Relaxed surfaces of Ta3GeN (Cmcm)

Miller indices refer to the conventional cell with roughly a = 3.4 Å, b = 10.6 Å, c = 8.2 Å. A slab's termination, or an adsorbate's site, needn't be the most stable one. Unless it was free, the lattice is the bulk crystal's, which may come from another functional.

A (130) slab (6 Ge, 6 N and 18 Ta atoms), relaxed in RPBE:
30
Lattice="7.3329 0 0 0 8.2393 0 0 0 20.9222" pbc="T T F"
Ge 1.995 6.179 7.274
Ge 0.761 2.06 7.869
N 4.991 0.028 7.996
N 4.991 4.091 7.996
Ta 7.102 4.586 7.954
Ta 4.613 6.179 7.985
Ta 7.102 7.773 7.954
Ta 2.904 0.457 8.381
Ta 2.904 3.663 8.381
Ta 5.462 2.06 8.472
Ge 6.921 6.179 9.937
Ta 2.243 6.179 10.046
Ta 4.866 4.587 10.42
Ta 4.866 7.772 10.42
N 2.685 0 10.461
Ta 0.504 0.467 10.502
Ta 0.504 3.652 10.502
N 2.685 4.12 10.461
Ta 3.127 2.06 10.876
Ge 5.782 2.06 10.985
Ta 2.466 4.577 12.541
Ta 7.241 6.179 12.45
Ta 2.466 7.782 12.541
Ta 0.757 2.06 12.937
N 0.379 4.148 12.926
N 0.379 8.211 12.926
Ta 5.601 0.466 12.969
Ta 5.601 3.654 12.969
Ge 4.608 6.179 13.054
Ge 3.375 2.06 13.648

A (130) slab with N added as an adsorbate (6 Ge, 7 N and 18 Ta atoms), relaxed in RPBE with the first 16 atoms held:
31
Lattice="7.3329 0 0 0 8.2393 0 0 0 20.9222" pbc="T T F"
Ge 1.995 6.179 6.024
Ge 0.761 2.06 6.619
N 4.991 0.028 6.746
N 4.991 4.091 6.746
Ta 7.102 4.586 6.704
Ta 4.613 6.179 6.735
Ta 7.102 7.773 6.704
Ta 2.904 0.457 7.131
Ta 2.904 3.663 7.131
Ta 5.462 2.06 7.222
Ge 6.921 6.179 8.687
Ta 2.243 6.179 8.796
N 2.685 0 9.211
N 2.685 4.12 9.211
Ta 4.866 4.587 9.17
Ta 4.866 7.772 9.17
Ta 0.494 0.482 9.282
Ta 0.494 3.638 9.282
Ta 3.102 2.06 9.627
Ge 5.743 2.06 9.739
Ta 7.263 6.18 11.175
Ta 2.532 4.599 11.29
Ta 2.532 7.76 11.29
N 0.459 4.171 11.568
N 0.46 8.188 11.568
Ta 5.602 0.512 11.807
Ta 0.779 2.06 11.806
Ta 5.602 3.609 11.807
Ge 4.672 6.18 11.864
Ge 3.318 2.06 12.41
N 6.454 2.061 12.916

A (130) slab with N added as an adsorbate (6 Ge, 7 N and 18 Ta atoms), relaxed in RPBE with the first 16 atoms held:
31
Lattice="7.3329 0 0 0 8.2393 0 0 0 20.9222" pbc="T T F"
Ge 1.995 6.179 6.024
Ge 0.761 2.06 6.619
N 4.991 0.028 6.746
N 4.991 4.091 6.746
Ta 7.102 4.586 6.704
Ta 4.613 6.179 6.735
Ta 7.102 7.773 6.704
Ta 2.904 0.457 7.131
Ta 2.904 3.663 7.131
Ta 5.462 2.06 7.222
Ge 6.921 6.179 8.687
Ta 2.243 6.179 8.796
N 2.685 0 9.211
N 2.685 4.12 9.211
Ta 4.866 4.587 9.17
Ta 4.866 7.772 9.17
Ta 0.517 0.47 9.266
Ta 0.517 3.649 9.266
Ta 3.113 2.06 9.622
Ge 5.771 2.059 9.714
Ta 0.032 6.179 11.274
Ta 2.522 4.628 11.402
Ta 2.522 7.731 11.402
N 0.362 0.065 11.583
N 0.361 4.054 11.583
Ta 5.604 0.478 11.702
Ta 0.837 2.059 11.732
Ta 5.603 3.639 11.702
Ge 4.74 6.179 11.737
Ge 3.408 2.059 12.431
N 1.713 6.179 12.448
